Relaxed structures: Pnma NiGe(101) on Pnma BaSi2O5(100)

4 cells of NiGe(101) on 3 of BaSi2O5(100), with [10-1] along [010]; the film is strained by +0.3% and −2.5% in the plane and +0.3% along its normal. The learned potential PET-MAD placed the film on the substrate, for up to three pairs of terminations. DFT then relaxed up to 6 Å on each side of the interface, with the rest of the substrate held and the rest of the film rigid, and the same atoms of each slab alone.

The interface (18 Ba, 48 Ge, 48 Ni, 90 O and 36 Si atoms), relaxed in r2SCAN+rVV10:
240
Lattice="0 7.658 0 -13.742 0 0 0 0 44.8" pbc="T T F"
Ba -10.48 1.917 6.591
Ba -5.899 1.917 6.591
Ba -1.319 1.917 6.591
O -12.558 0.407 6.937
O -7.978 0.407 6.937
O -3.397 0.407 6.937
O -12.557 3.424 6.94
O -7.977 3.424 6.94
O -3.396 3.424 6.94
O -13.538 5.745 7.912
O -8.957 5.745 7.912
O -4.376 5.745 7.912
Si -13.089 4.213 8.195
Si -8.508 4.213 8.195
Si -3.928 4.213 8.195
Si -13.089 7.277 8.194
Si -8.508 7.277 8.194
Si -3.927 7.277 8.194
O -9.861 0.405 8.722
O -5.281 0.405 8.722
O -0.7 0.405 8.722
O -9.865 3.428 8.721
O -5.284 3.428 8.721
O -0.703 3.428 8.721
O -12.154 4.273 9.546
O -7.573 4.273 9.546
O -2.992 4.273 9.546
O -12.15 7.214 9.542
O -7.569 7.214 9.542
O -2.988 7.214 9.542
Si -10.821 0.359 10.045
Si -6.241 0.359 10.045
Si -1.66 0.359 10.045
Si -10.823 3.472 10.045
Si -6.242 3.472 10.045
Si -1.661 3.472 10.045
O -11.264 1.915 10.325
O -6.683 1.915 10.325
O -2.103 1.915 10.325
O -10.244 4.107 11.366
O -5.664 4.107 11.366
O -1.083 4.107 11.366
O -10.244 7.38 11.366
O -5.664 7.38 11.366
O -1.083 7.38 11.366
Ba -12.746 5.743 11.936
Ba -8.165 5.743 11.936
Ba -3.584 5.743 11.936
Ba -10.158 1.914 13.111
Ba -5.577 1.914 13.111
Ba -0.996 1.914 13.111
O -12.659 0.278 13.681
O -8.078 0.278 13.681
O -3.498 0.278 13.681
O -12.659 3.551 13.681
O -8.078 3.551 13.681
O -3.498 3.551 13.681
O -11.594 5.743 14.703
O -7.013 5.743 14.703
O -2.433 5.743 14.703
Si -12.073 4.201 14.997
Si -7.493 4.201 14.997
Si -2.912 4.201 14.997
Si -12.073 7.286 14.997
Si -7.493 7.286 14.997
Si -2.912 7.286 14.997
O -10.752 0.453 15.493
O -6.171 0.453 15.493
O -1.591 0.453 15.493
O -10.752 3.376 15.493
O -6.171 3.376 15.493
O -1.591 3.376 15.493
O -13.042 4.282 16.313
O -8.462 4.282 16.313
O -3.881 4.282 16.313
O -13.042 7.205 16.313
O -8.462 7.205 16.313
O -3.881 7.205 16.313
Si -9.783 0.372 16.809
Si -5.202 0.372 16.809
Si -0.622 0.372 16.809
Si -9.783 3.457 16.809
Si -5.202 3.457 16.809
Si -0.622 3.457 16.809
O -9.304 1.914 17.103
O -4.723 1.914 17.103
O -0.142 1.914 17.103
O -10.369 4.107 18.125
O -5.788 4.107 18.125
O -1.207 4.107 18.125
O -10.369 7.38 18.125
O -5.788 7.38 18.125
O -1.207 7.38 18.125
Ba -12.448 5.743 18.695
Ba -7.867 5.743 18.695
Ba -3.287 5.743 18.695
Ba -10.455 1.914 19.87
Ba -5.875 1.914 19.87
Ba -1.294 1.914 19.87
O -12.607 0.313 20.422
O -12.596 3.546 20.358
O -8.033 3.534 20.397
O -3.452 3.583 20.389
O -7.802 0.234 20.521
O -3.346 0.313 20.569
O -13.635 5.748 21.403
O -4.433 5.782 21.516
O -8.929 5.753 21.553
Si -13.191 4.186 21.672
Si -8.585 4.159 21.738
Si -4.022 4.205 21.724
Si -13.119 7.274 21.742
Si -8.421 7.288 21.84
Si -3.896 7.289 21.882
O -0.795 3.38 22.131
O -9.957 3.397 22.185
O -5.352 3.379 22.194
O -9.753 0.47 22.268
O -0.622 0.443 22.401
O -5.164 0.454 22.498
O -12.262 4.187 23.001
O -3.064 4.231 23.035
O -12.059 7.101 22.963
O -7.651 4.117 23.064
O -7.478 7.243 23.201
O -2.881 7.165 23.183
Si -10.796 0.335 23.533
Si -10.928 3.376 23.512
Si -1.69 3.477 23.499
Si -6.229 3.482 23.58
Si -1.629 0.455 23.681
O -11.38 1.836 23.734
Si -6.188 0.444 23.759
O -2.163 1.963 23.85
O -6.628 1.966 24.02
O -1.106 4.315 24.697
O -5.669 4.396 24.727
O -10.423 4.126 24.8
O -10.274 7.242 24.81
O -5.634 7.432 25.123
O -1.072 7.535 25.075
Ba -8.381 5.554 25.189
Ba -12.699 5.661 25.24
Ba -3.468 5.578 25.355
Ge -1.147 0.413 27.122
Ge -5.803 7.606 27.086
Ge -11.636 0.508 27.474
Ge -8.332 0.499 27.468
Ge -1.173 3.86 27.814
Ge -4.617 3.486 27.96
Ge -11.555 3.643 27.965
Ge -8.067 3.619 28.043
Ni -13.395 2.083 28.088
Ni -2.605 2.113 28.086
Ni -6.401 1.978 28.197
Ni -9.856 2.056 28.244
Ni -4.827 5.837 28.308
Ni -1.125 6.055 28.268
Ni -11.528 5.946 28.39
Ni -7.968 5.942 28.356
Ni -6.35 4.245 29.632
Ni -13.246 4.326 29.604
Ni -9.811 4.301 29.604
Ni -2.958 4.339 29.562
Ge -2.976 6.628 29.57
Ni -4.67 0.531 29.658
Ni -1.226 0.547 29.696
Ni -8.058 0.541 29.812
Ni -11.508 0.555 29.811
Ge -13.241 6.627 29.815
Ge -9.765 6.597 29.754
Ge -6.357 6.565 29.902
Ge -2.935 2.049 30.386
Ge -13.261 2.07 30.421
Ge -6.334 2.033 30.498
Ge -9.792 2.052 30.526
Ge -11.541 4.11 31.248
Ge -1.243 4.117 31.226
Ge -8.082 4.089 31.255
Ge -4.61 4.101 31.253
Ge -4.616 7.197 31.925
Ge -1.228 7.209 31.921
Ge -11.525 7.184 31.987
Ge -8.084 7.171 31.998
Ni -11.539 1.829 32.112
Ni -8.07 1.811 32.134
Ni -4.612 1.821 32.105
Ni -1.225 1.839 32.088
Ni -13.258 5.585 32.084
Ni -9.806 5.573 32.076
Ni -6.346 5.566 32.096
Ni -2.92 5.597 32.078
Ni -13.234 0.174 33.542
Ni -9.799 0.174 33.542
Ni -6.363 0.174 33.542
Ni -2.928 0.174 33.542
Ni -11.514 4.071 33.606
Ni -8.078 4.071 33.606
Ni -4.643 4.071 33.606
Ni -1.207 4.071 33.606
Ge -13.232 2.463 33.692
Ge -9.797 2.463 33.692
Ge -6.361 2.463 33.692
Ge -2.926 2.463 33.692
Ge -13.233 5.552 34.407
Ge -9.798 5.552 34.407
Ge -6.362 5.552 34.407
Ge -2.927 5.552 34.407
Ge -11.518 7.623 35.184
Ge -8.082 7.623 35.184
Ge -4.647 7.623 35.184
Ge -1.211 7.623 35.184
Ni -13.235 1.451 35.919
Ni -9.8 1.451 35.919
Ni -6.364 1.451 35.919
Ni -2.929 1.451 35.919
Ge -11.517 3.067 35.91
Ge -8.082 3.067 35.91
Ge -4.646 3.067 35.91
Ge -1.211 3.067 35.91
Ni -11.517 5.378 36.055
Ni -8.081 5.378 36.055
Ni -4.646 5.378 36.055
Ni -1.21 5.378 36.055
Ni -13.235 3.744 37.329
Ni -9.799 3.744 37.329
Ni -6.364 3.744 37.329
Ni -2.928 3.744 37.329
Ni -11.515 0.005 37.49
Ni -8.08 0.005 37.49
Ni -4.644 0.005 37.49
Ni -1.209 0.005 37.49
Ge -13.232 6.034 37.677
Ge -9.797 6.034 37.677
Ge -6.361 6.034 37.677
Ge -2.926 6.034 37.677
Ge -13.235 1.572 38.276
Ge -9.799 1.572 38.276
Ge -6.364 1.572 38.276
Ge -2.928 1.572 38.276

The strained slab of Pnma NiGe(101) alone (48 Ge and 48 Ni atoms), relaxed in r2SCAN+rVV10:
96
Lattice="0 7.658 0 -13.742 0 0 0 0 24" pbc="T T F"
Ge -11.498 0.459 6.576
Ge -8.062 0.459 6.576
Ge -4.627 0.459 6.576
Ge -1.191 0.459 6.576
Ge -11.497 3.64 7.121
Ge -8.062 3.64 7.121
Ge -4.626 3.64 7.121
Ge -1.19 3.64 7.121
Ni -13.215 2.022 7.365
Ni -9.779 2.022 7.365
Ni -6.344 2.022 7.365
Ni -2.908 2.022 7.365
Ni -11.497 5.933 7.505
Ni -8.061 5.933 7.505
Ni -4.626 5.933 7.505
Ni -1.19 5.933 7.505
Ni -13.215 4.309 8.766
Ni -9.78 4.309 8.766
Ni -6.344 4.309 8.766
Ni -2.909 4.309 8.766
Ni -11.497 0.558 8.937
Ni -8.062 0.558 8.937
Ni -4.626 0.558 8.937
Ni -1.19 0.558 8.937
Ge -13.215 6.607 8.93
Ge -9.779 6.607 8.93
Ge -6.344 6.607 8.93
Ge -2.908 6.607 8.93
Ge -13.215 2.07 9.657
Ge -9.779 2.07 9.657
Ge -6.344 2.07 9.657
Ge -2.908 2.07 9.657
Ge -11.497 4.112 10.42
Ge -8.062 4.112 10.42
Ge -4.626 4.112 10.42
Ge -1.191 4.112 10.42
Ge -11.498 7.196 11.141
Ge -8.062 7.196 11.141
Ge -4.627 7.196 11.141
Ge -1.191 7.196 11.141
Ni -13.215 5.588 11.248
Ni -9.779 5.588 11.248
Ni -6.344 5.588 11.248
Ni -2.908 5.588 11.248
Ni -11.497 1.829 11.291
Ni -8.061 1.829 11.291
Ni -4.626 1.829 11.291
Ni -1.19 1.829 11.291
Ni -13.216 0.171 12.717
Ni -9.78 0.171 12.717
Ni -6.345 0.171 12.717
Ni -2.909 0.171 12.717
Ni -11.495 4.068 12.781
Ni -8.06 4.068 12.781
Ni -4.624 4.068 12.781
Ni -1.189 4.068 12.781
Ge -13.214 2.46 12.867
Ge -9.779 2.46 12.867
Ge -6.343 2.46 12.867
Ge -2.908 2.46 12.867
Ge -13.215 5.549 13.582
Ge -9.78 5.549 13.582
Ge -6.344 5.549 13.582
Ge -2.909 5.549 13.582
Ge -11.499 7.62 14.359
Ge -8.064 7.62 14.359
Ge -4.628 7.62 14.359
Ge -1.193 7.62 14.359
Ni -13.217 1.448 15.094
Ni -9.781 1.448 15.094
Ni -6.346 1.448 15.094
Ni -2.91 1.448 15.094
Ge -11.499 3.064 15.085
Ge -8.064 3.064 15.085
Ge -4.628 3.064 15.085
Ge -1.193 3.064 15.085
Ni -11.498 5.375 15.23
Ni -8.063 5.375 15.23
Ni -4.627 5.375 15.23
Ni -1.192 5.375 15.23
Ni -13.216 3.74 16.503
Ni -9.781 3.74 16.503
Ni -6.345 3.74 16.503
Ni -2.91 3.74 16.503
Ni -11.497 0.002 16.665
Ni -8.061 0.002 16.665
Ni -4.626 0.002 16.665
Ni -1.19 0.002 16.665
Ge -13.214 6.03 16.852
Ge -9.778 6.03 16.852
Ge -6.343 6.03 16.852
Ge -2.907 6.03 16.852
Ge -13.216 1.569 17.451
Ge -9.781 1.569 17.451
Ge -6.345 1.569 17.451
Ge -2.91 1.569 17.451

The interface (18 Ba, 48 Ge, 48 Ni, 90 O and 36 Si atoms), relaxed in r2SCAN+rVV10:
240
Lattice="0 7.658 0 -13.742 0 0 0 0 44.8" pbc="T T F"
Ba -10.48 1.917 6.925
Ba -5.899 1.917 6.925
Ba -1.319 1.917 6.925
O -12.558 0.407 7.271
O -7.978 0.407 7.271
O -3.397 0.407 7.271
O -12.557 3.424 7.274
O -7.977 3.424 7.274
O -3.396 3.424 7.274
O -13.538 5.745 8.246
O -8.957 5.745 8.246
O -4.376 5.745 8.246
Si -13.089 4.213 8.529
Si -8.508 4.213 8.529
Si -3.928 4.213 8.529
Si -13.089 7.277 8.528
Si -8.508 7.277 8.528
Si -3.927 7.277 8.528
O -9.861 0.405 9.056
O -5.281 0.405 9.056
O -0.7 0.405 9.056
O -9.865 3.428 9.055
O -5.284 3.428 9.055
O -0.703 3.428 9.055
O -12.154 4.273 9.88
O -7.573 4.273 9.88
O -2.992 4.273 9.88
O -12.15 7.214 9.876
O -7.569 7.214 9.876
O -2.988 7.214 9.876
Si -10.821 0.359 10.379
Si -6.241 0.359 10.379
Si -1.66 0.359 10.379
Si -10.823 3.472 10.379
Si -6.242 3.472 10.379
Si -1.661 3.472 10.379
O -11.264 1.915 10.659
O -6.683 1.915 10.659
O -2.103 1.915 10.659
O -10.244 4.107 11.7
O -5.664 4.107 11.7
O -1.083 4.107 11.7
O -10.244 7.38 11.7
O -5.664 7.38 11.7
O -1.083 7.38 11.7
Ba -12.746 5.743 12.27
Ba -8.165 5.743 12.27
Ba -3.584 5.743 12.27
Ba -10.158 1.914 13.445
Ba -5.577 1.914 13.445
Ba -0.996 1.914 13.445
O -12.659 0.278 14.015
O -8.078 0.278 14.015
O -3.498 0.278 14.015
O -12.659 3.551 14.015
O -8.078 3.551 14.015
O -3.498 3.551 14.015
O -11.594 5.743 15.037
O -7.013 5.743 15.037
O -2.433 5.743 15.037
Si -12.073 4.201 15.331
Si -7.493 4.201 15.331
Si -2.912 4.201 15.331
Si -12.073 7.286 15.331
Si -7.493 7.286 15.331
Si -2.912 7.286 15.331
O -10.752 0.453 15.827
O -6.171 0.453 15.827
O -1.591 0.453 15.827
O -10.752 3.376 15.827
O -6.171 3.376 15.827
O -1.591 3.376 15.827
O -13.042 4.282 16.647
O -8.462 4.282 16.647
O -3.881 4.282 16.647
O -13.042 7.205 16.647
O -8.462 7.205 16.647
O -3.881 7.205 16.647
Si -9.783 0.372 17.143
Si -5.202 0.372 17.143
Si -0.622 0.372 17.143
Si -9.783 3.457 17.143
Si -5.202 3.457 17.143
Si -0.622 3.457 17.143
O -9.304 1.914 17.437
O -4.723 1.914 17.437
O -0.142 1.914 17.437
O -10.369 4.107 18.459
O -5.788 4.107 18.459
O -1.207 4.107 18.459
O -10.369 7.38 18.459
O -5.788 7.38 18.459
O -1.207 7.38 18.459
Ba -12.448 5.743 19.029
Ba -7.867 5.743 19.029
Ba -3.287 5.743 19.029
Ba -10.455 1.914 20.204
Ba -5.875 1.914 20.204
Ba -1.294 1.914 20.204
O -8.2 3.521 20.726
O -3.447 3.558 20.657
O -7.839 0.25 20.768
O -3.338 0.317 20.775
O -12.563 3.605 20.761
O -12.564 0.388 20.99
O -8.988 5.807 21.834
O -4.39 5.785 21.762
Si -4.039 4.192 21.975
O -13.441 5.784 21.991
Si -13.156 4.169 22.112
Si -8.699 4.203 22.063
Si -8.352 7.296 22.13
Si -3.814 7.287 22.114
Si -12.878 7.292 22.341
O -5.423 3.413 22.371
O -0.832 3.41 22.442
O -10.058 3.518 22.64
O -4.996 0.48 22.836
O -9.5 0.592 22.783
O -0.271 0.337 23.288
O -7.7 4.12 23.333
O -3.134 4.14 23.312
O -7.268 7.085 23.342
O -2.692 7.092 23.287
O -11.653 7.08 23.43
O -12.359 4.009 23.519
Si -6.294 3.412 23.763
Si -1.749 3.432 23.81
Si -6.117 0.39 24.022
Si -10.926 3.417 24.035
Si -10.481 0.4 24.09
Si -1.655 0.38 24.144
O -6.701 1.887 24.124
O -2.18 1.899 24.117
O -11.161 1.845 24.325
O -5.708 4.264 24.933
O -1.214 4.274 25.025
O -10.48 4.258 25.311
Ba -13.025 5.851 25.387
O -9.853 7.422 25.405
O -5.706 7.397 25.418
Ba -8.008 5.593 25.506
Ba -3.669 5.633 25.491
O -1.555 7.397 25.6
Ni -10.84 3.746 27.373
Ge -12.561 2.123 27.494
Ni -9.405 7.603 27.505
Ni -5.697 7.629 27.459
Ge -9.084 2.208 27.61
Ni -2.027 7.621 27.553
Ge -2.208 2.238 27.672
Ge -5.675 2.263 27.652
Ni -0.454 3.759 27.765
Ni -12.452 7.564 27.843
Ni -7.421 3.764 27.886
Ni -3.922 3.755 27.891
Ge -5.682 5.328 28.333
Ge -9.246 5.282 28.438
Ge -2.15 5.308 28.412
Ge -12.45 5.267 28.457
Ge -7.487 7.38 28.97
Ge -3.912 7.37 28.993
Ge -0.464 7.353 29.238
Ge -10.802 7.324 29.324
Ge -10.854 2.857 29.672
Ni -5.686 1.155 29.929
Ge -0.467 2.775 29.866
Ni -9.135 1.236 29.967
Ni -2.214 1.186 29.973
Ge -7.391 2.776 29.955
Ge -3.957 2.756 29.956
Ni -7.401 5.124 30.027
Ni -3.95 5.108 30.031
Ni -12.493 1.242 30.067
Ni -0.493 5.078 30.112
Ni -10.818 5.087 30.211
Ni -7.38 7.382 31.401
Ni -3.955 7.365 31.414
Ni -12.519 3.484 31.48
Ni -9.123 3.477 31.461
Ni -5.668 3.467 31.479
Ni -2.22 3.457 31.463
Ge -5.671 5.771 31.599
Ge -2.25 5.758 31.628
Ni -10.8 7.382 31.618
Ni -0.53 7.375 31.553
Ge -12.552 5.784 31.687
Ge -9.059 5.775 31.667
Ge -12.538 1.208 32.349
Ge -9.081 1.202 32.309
Ge -5.667 1.16 32.29
Ge -2.249 1.176 32.313
Ge -10.819 3.262 33.093
Ge -7.383 3.262 33.093
Ge -3.948 3.262 33.093
Ge -0.512 3.262 33.093
Ge -10.819 6.356 33.818
Ge -7.383 6.356 33.818
Ge -3.948 6.356 33.818
Ge -0.512 6.356 33.818
Ni -10.819 0.987 33.942
Ni -7.383 0.987 33.942
Ni -3.948 0.987 33.942
Ni -0.512 0.987 33.942
Ni -12.536 4.748 33.884
Ni -9.1 4.748 33.884
Ni -5.665 4.748 33.884
Ni -2.229 4.748 33.884
Ni -10.816 3.193 35.398
Ni -7.38 3.193 35.398
Ni -3.945 3.193 35.398
Ni -0.509 3.193 35.398
Ni -12.537 6.966 35.367
Ni -9.102 6.966 35.367
Ni -5.666 6.966 35.367
Ni -2.231 6.966 35.367
Ge -12.534 1.62 35.558
Ge -9.098 1.62 35.558
Ge -5.663 1.62 35.558
Ge -2.227 1.62 35.558
Ge -12.532 4.699 36.223
Ge -9.097 4.699 36.223
Ge -5.661 4.699 36.223
Ge -2.226 4.699 36.223
Ge -10.82 6.752 37.15
Ge -7.384 6.752 37.15
Ge -3.949 6.752 37.15
Ge -0.513 6.752 37.15
Ni -12.539 0.638 37.647
Ni -9.103 0.638 37.647
Ni -5.668 0.638 37.647
Ni -2.232 0.638 37.647
Ni -10.816 4.499 37.711
Ni -7.38 4.499 37.711
Ni -3.945 4.499 37.711
Ni -0.509 4.499 37.711
Ge -10.819 2.223 37.866
Ge -7.384 2.223 37.866
Ge -3.948 2.223 37.866
Ge -0.513 2.223 37.866

The strained slab of Pnma NiGe(101) alone (48 Ge and 48 Ni atoms), relaxed in r2SCAN+rVV10:
96
Lattice="0 7.658 0 -13.742 0 0 0 0 24" pbc="T T F"
Ge -12.547 2.244 6.838
Ge -9.112 2.244 6.838
Ge -5.676 2.244 6.838
Ge -2.241 2.244 6.838
Ni -10.83 3.823 7.025
Ni -7.394 3.823 7.025
Ni -3.959 3.823 7.025
Ni -0.523 3.823 7.025
Ni -12.547 7.638 6.996
Ni -9.112 7.638 6.996
Ni -5.676 7.638 6.996
Ni -2.241 7.638 6.996
Ge -12.548 5.366 7.577
Ge -9.112 5.366 7.577
Ge -5.677 5.366 7.577
Ge -2.241 5.366 7.577
Ge -10.829 7.384 8.461
Ge -7.394 7.385 8.461
Ge -3.958 7.385 8.461
Ge -0.523 7.384 8.461
Ge -10.829 2.832 9.113
Ge -7.394 2.832 9.113
Ge -3.958 2.832 9.113
Ge -0.523 2.832 9.113
Ni -12.547 1.249 9.299
Ni -9.112 1.249 9.299
Ni -5.676 1.249 9.299
Ni -2.241 1.249 9.299
Ni -10.83 5.134 9.341
Ni -7.394 5.134 9.341
Ni -3.959 5.134 9.341
Ni -0.523 5.134 9.341
Ni -12.547 3.49 10.742
Ni -9.112 3.49 10.742
Ni -5.676 3.49 10.742
Ni -2.241 3.49 10.742
Ni -10.83 7.392 10.807
Ni -7.394 7.392 10.807
Ni -3.959 7.392 10.807
Ni -0.523 7.392 10.807
Ge -12.548 5.783 10.904
Ge -9.112 5.783 10.904
Ge -5.677 5.783 10.904
Ge -2.241 5.783 10.904
Ge -12.548 1.213 11.613
Ge -9.112 1.213 11.613
Ge -5.677 1.213 11.613
Ge -2.241 1.213 11.613
Ge -10.83 3.293 12.373
Ge -7.394 3.293 12.373
Ge -3.959 3.293 12.373
Ge -0.524 3.293 12.373
Ge -10.83 6.387 13.098
Ge -7.394 6.387 13.098
Ge -3.959 6.387 13.098
Ge -0.523 6.387 13.098
Ni -10.83 1.018 13.223
Ni -7.394 1.018 13.223
Ni -3.959 1.018 13.223
Ni -0.524 1.018 13.223
Ni -12.547 4.778 13.165
Ni -9.111 4.778 13.165
Ni -5.676 4.778 13.165
Ni -2.24 4.778 13.165
Ni -12.548 6.997 14.648
Ni -9.113 6.997 14.648
Ni -5.677 6.997 14.648
Ni -2.242 6.997 14.648
Ni -10.827 3.223 14.679
Ni -7.391 3.223 14.679
Ni -3.956 3.223 14.679
Ni -0.52 3.223 14.679
Ge -12.545 1.65 14.838
Ge -9.11 1.65 14.838
Ge -5.674 1.65 14.838
Ge -2.239 1.65 14.838
Ge -12.543 4.729 15.504
Ge -9.108 4.729 15.504
Ge -5.672 4.729 15.504
Ge -2.237 4.729 15.504
Ge -10.831 6.782 16.43
Ge -7.396 6.782 16.43
Ge -3.96 6.782 16.43
Ge -0.524 6.782 16.43
Ni -12.55 0.669 16.927
Ni -9.114 0.669 16.927
Ni -5.679 0.669 16.927
Ni -2.243 0.669 16.927
Ni -10.827 4.529 16.991
Ni -7.391 4.529 16.991
Ni -3.956 4.529 16.991
Ni -0.52 4.529 16.991
Ge -10.83 2.253 17.146
Ge -7.395 2.253 17.146
Ge -3.959 2.253 17.146
Ge -0.524 2.253 17.146
